Relaxed point defects in KS12Zr14 (Cmmm)

Each is one defect in a periodic cell, named by the atoms that it adds and removes. Nearby atoms may have rearranged, and its site needn't be the most stable one. Unless it was free, the lattice is the bulk crystal's, which may come from another functional.

One interstitial He atom (HeK2S24Zr28), relaxed in r2SCAN with the lattice free:
55
Lattice="6.9363 0 0.0016 6.9363 6.9807 0.0016 -17.3349 -17.4517 22.7432" pbc="T T T"
He 6.899 3.468 0
S -1.733 -1.768 2.516
S 1.735 -1.768 2.516
S 1.735 1.722 2.516
S 5.203 1.722 2.518
Zr 0 -0.023 3.604
Zr 3.469 -0.023 3.562
Zr 3.469 3.468 3.605
Zr 6.937 3.468 3.569
S -1.73 -3.513 5.547
S 1.73 -3.513 5.548
S 1.739 -0.023 5.547
S 5.198 -0.023 5.548
Zr 0 -1.767 6.505
Zr 3.468 -1.769 6.506
Zr 3.468 1.724 6.506
Zr 6.936 1.721 6.506
S -5.203 -5.258 8.533
S -1.735 -5.258 8.534
S -1.735 -1.768 8.534
S 1.734 -1.768 8.535
Zr -6.937 -7.003 9.435
Zr -3.469 -7.003 9.432
Zr -3.469 -3.513 9.436
Zr -0.001 -3.513 9.432
Zr -5.203 -5.258 11.37
Zr -1.735 -5.258 11.37
Zr -1.735 -1.768 11.37
Zr 1.734 -1.768 11.371
Zr -6.937 -7.003 13.303
Zr -3.469 -7.003 13.309
Zr -3.469 -3.513 13.304
Zr -0.001 -3.513 13.309
S -8.671 -8.749 14.205
S -5.203 -8.749 14.206
S -5.203 -5.258 14.206
S -1.735 -5.258 14.207
Zr -10.405 -12.238 16.235
Zr -6.937 -12.24 16.235
Zr -6.937 -8.747 16.235
Zr -3.469 -8.75 16.236
S -8.667 -10.494 17.193
S -5.208 -10.494 17.194
S -5.199 -7.003 17.193
S -1.739 -7.003 17.194
Zr -13.874 -13.984 19.134
Zr -10.406 -10.494 19.135
Zr -10.406 -13.984 19.173
Zr -6.938 -10.494 19.179
S -12.14 -12.239 20.223
S -8.672 -12.239 20.224
S -8.672 -8.749 20.224
S -5.204 -8.749 20.224
K -13.863 -13.984 22.742
K -10.393 -10.494 22.742
